Relaxed surfaces of Mg3Se5Al2Te2Li2 (P-3m1)

Miller indices refer to the conventional cell with roughly a = 4.0 Å, c = 23.5 Å. A slab's termination, or an adsorbate's site, needn't be the most stable one. Unless it was free, the lattice is the bulk crystal's, which may come from another functional.

A (12-32) slab (16 Al, 16 Li, 24 Mg, 40 Se and 16 Te atoms), relaxed in r2SCAN+rVV10 with the first 50 atoms held:
112
Lattice="10.6719 0 0 3.0491 23.6791 0 0 0 26.9886" pbc="T T F"
Se 3.811 22.551 11.243
Se 7.623 9.016 11.433
Mg 3.049 0.294 11.526
Se 9.91 12.134 11.526
Al 3.811 20.269 11.499
Al 5.336 3.999 11.553
Se 12.196 15.252 11.619
Se 5.336 1.717 11.809
Li 9.91 8.302 11.956
Mg 1.525 10.65 12.136
Te 6.098 19.075 12.076
Mg 3.811 13.765 12.229
Te 9.91 5.341 12.289
Li 6.098 16.113 12.408
Se 10.672 22.699 12.555
Se 3.811 9.163 12.745
Mg 9.91 0.442 12.838
Se 6.098 12.281 12.838
Al 10.672 20.416 12.811
Al 1.525 4.146 12.865
Se 8.385 15.399 12.931
Se 1.525 1.864 13.122
Li 6.098 8.45 13.268
Mg 8.385 10.797 13.448
Te 12.959 19.222 13.388
Mg 10.672 13.913 13.541
Te 6.098 5.488 13.601
Li 2.287 16.26 13.72
Se 6.861 22.846 13.867
Se 10.672 9.31 14.057
Al 6.861 20.564 14.123
Mg 6.098 0.589 14.15
Al 8.385 4.293 14.177
Se 2.287 12.428 14.15
Se 4.574 15.547 14.243
Se 8.385 2.011 14.434
Li 2.287 8.597 14.58
Te 9.147 19.369 14.7
Mg 4.574 10.944 14.76
Te 2.287 5.635 14.913
Mg 6.861 14.06 14.853
Li 9.147 16.407 15.032
Se 3.049 22.993 15.179
Se 6.861 9.458 15.369
Al 3.049 20.711 15.435
Mg 2.287 0.736 15.462
Al 4.574 4.441 15.49
Se 9.147 12.576 15.462
Se 11.434 15.694 15.555
Se 4.574 2.158 15.746
Li 11.004 14.983 7.171
Se 2.541 14.392 7.718
Te 10.46 4.788 8.106
Li 7.169 14.348 8.344
Se 11.458 22.597 8.335
Mg 4.458 13.215 8.898
Se 9.418 14.853 8.941
Se 2.203 1.328 9.01
Se 6.811 11.862 8.973
Mg 10.529 0.247 9.23
Al 1.599 3.503 9.231
Te 3.254 19.099 9.205
Al 11.87 20.558 9.248
Te 6.604 4.947 9.528
Li 3.077 15.945 9.644
Mg 11.667 13.553 9.745
Se 7.591 22.505 9.718
Mg 9.052 10.37 9.9
Se 11.248 9.031 10.04
Al 8.924 4.051 10.062
Se 5.482 15.209 10.205
Mg 6.879 0.097 10.291
Se 3.104 11.866 10.474
Te 10.018 19.101 10.528
Se 8.991 1.733 10.617
Al 7.819 20.496 10.668
Li 2.648 8.161 10.764
Te 2.975 5.079 10.885
Mg 5.519 10.627 10.999
Mg 7.682 13.605 11.01
Li 9.905 15.965 11.049
Li 9.152 8.745 15.94
Mg 11.375 11.105 15.979
Mg 2.866 14.083 15.989
Te 5.41 19.631 16.103
Li 5.737 16.548 16.225
Al 0.566 4.214 16.32
Se 10.066 22.977 16.371
Te 9.039 5.608 16.46
Se 5.282 12.844 16.514
Mg 9.129 0.933 16.697
Se 2.904 9.5 16.783
Se 7.809 15.678 16.949
Al 10.133 20.659 16.926
Mg 10.005 14.34 17.088
Mg 7.39 11.156 17.244
Se 0.794 2.205 17.27
Li 5.308 8.765 17.345
Te 12.453 19.763 17.46
Al 7.187 4.152 17.741
Mg 5.479 0.783 17.758
Te 5.131 5.61 17.783
Al 6.786 21.207 17.758
Se 9.639 9.856 18.048
Se 12.246 12.848 18.015
Se 6.182 23.382 17.979
Mg 3.927 11.495 18.09
Li 11.888 10.362 18.644
Se 7.599 2.113 18.654
Te 8.597 19.922 18.883
Se 5.844 10.318 19.271
Li 8.053 9.727 19.818

A (11-21) slab (12 Al, 12 Li, 18 Mg, 30 Se and 12 Te atoms), relaxed in r2SCAN+rVV10 with the first 32 atoms held:
84
Lattice="6.9864 0 0 3.4932 23.6176 0 0 0 26.1221" pbc="T T F"
Al 2.329 3.32 10.818
Te 6.986 4.567 10.924
Li 6.986 7.537 11.179
Se 4.658 8.301 11.244
Mg 2.329 9.841 11.376
Se 6.986 11.378 11.508
Mg 4.658 12.915 11.64
Se 2.329 14.455 11.772
Li 6.986 15.22 11.837
Te 6.986 18.189 12.092
Al 4.658 19.436 12.199
Se 4.658 21.724 12.395
Mg 6.986 23.101 12.513
Se 5.822 0.86 12.631
Al 5.822 3.148 12.827
Te 3.493 4.395 12.934
Li 3.493 7.365 13.188
Se 8.151 8.129 13.254
Mg 5.822 9.669 13.386
Se 3.493 11.206 13.518
Mg 8.151 12.743 13.649
Se 5.822 14.283 13.781
Li 3.493 15.048 13.847
Te 3.493 18.017 14.101
Al 8.151 19.264 14.208
Se 8.151 21.552 14.404
Mg 3.493 22.929 14.522
Se 2.329 0.688 14.64
Al 2.329 2.976 14.836
Te 6.986 4.223 14.943
Li 6.986 7.192 15.198
Se 4.658 7.957 15.263
Li 5.89 10.104 6.141
Se 4.235 8.809 7.143
Se 6.953 11.714 7.577
Se 2.62 14.624 7.706
Te 7.249 18.75 7.76
Mg 2.21 10.139 7.906
Li 7.507 15.737 8.018
Mg 4.737 13.202 8.14
Se 4.788 22.222 8.134
Se 5.772 1.137 8.442
Al 5.211 20.039 8.537
Te 3.297 4.527 8.709
Mg 7.029 23.432 8.861
Li 3.452 7.518 9.139
Al 5.392 3.24 9.243
Se 8.065 8.376 9.269
Mg 5.764 9.816 9.257
Mg 8.226 13.122 9.602
Se 3.507 11.55 9.669
Se 5.962 14.788 9.716
Li 3.541 15.449 9.815
Te 3.64 18.436 9.947
Al 8.197 19.499 10.058
Mg 3.481 23.267 10.399
Se 8.229 21.794 10.454
Se 2.245 1.016 10.727
Se 7.035 11.083 15.374
Mg 2.333 9.356 15.462
Mg 4.751 12.631 15.697
Se 2.487 14.292 15.873
Li 7.048 14.95 15.869
Te 7.126 17.902 16.254
Al 4.7 18.982 16.322
Se 4.741 21.308 16.315
Se 5.744 0.607 16.551
Mg 6.991 22.773 16.649
Mg 5.766 9.447 16.929
Al 5.778 2.918 16.989
Te 3.359 4.017 17.068
Mg 8.252 12.473 17.157
Se 7.787 7.964 17.414
Se 3.497 10.923 17.472
Li 4.034 14.944 17.702
Se 6.133 13.789 17.821
Al 8.702 19.243 17.91
Mg 3.503 22.65 18.148
Al 1.806 2.37 18.437
Te 3.759 17.853 18.464
Li 2.448 9.094 18.603
Se 8.272 21.323 18.677
Se 2.245 0.179 18.869
Te 6.787 3.656 19.237
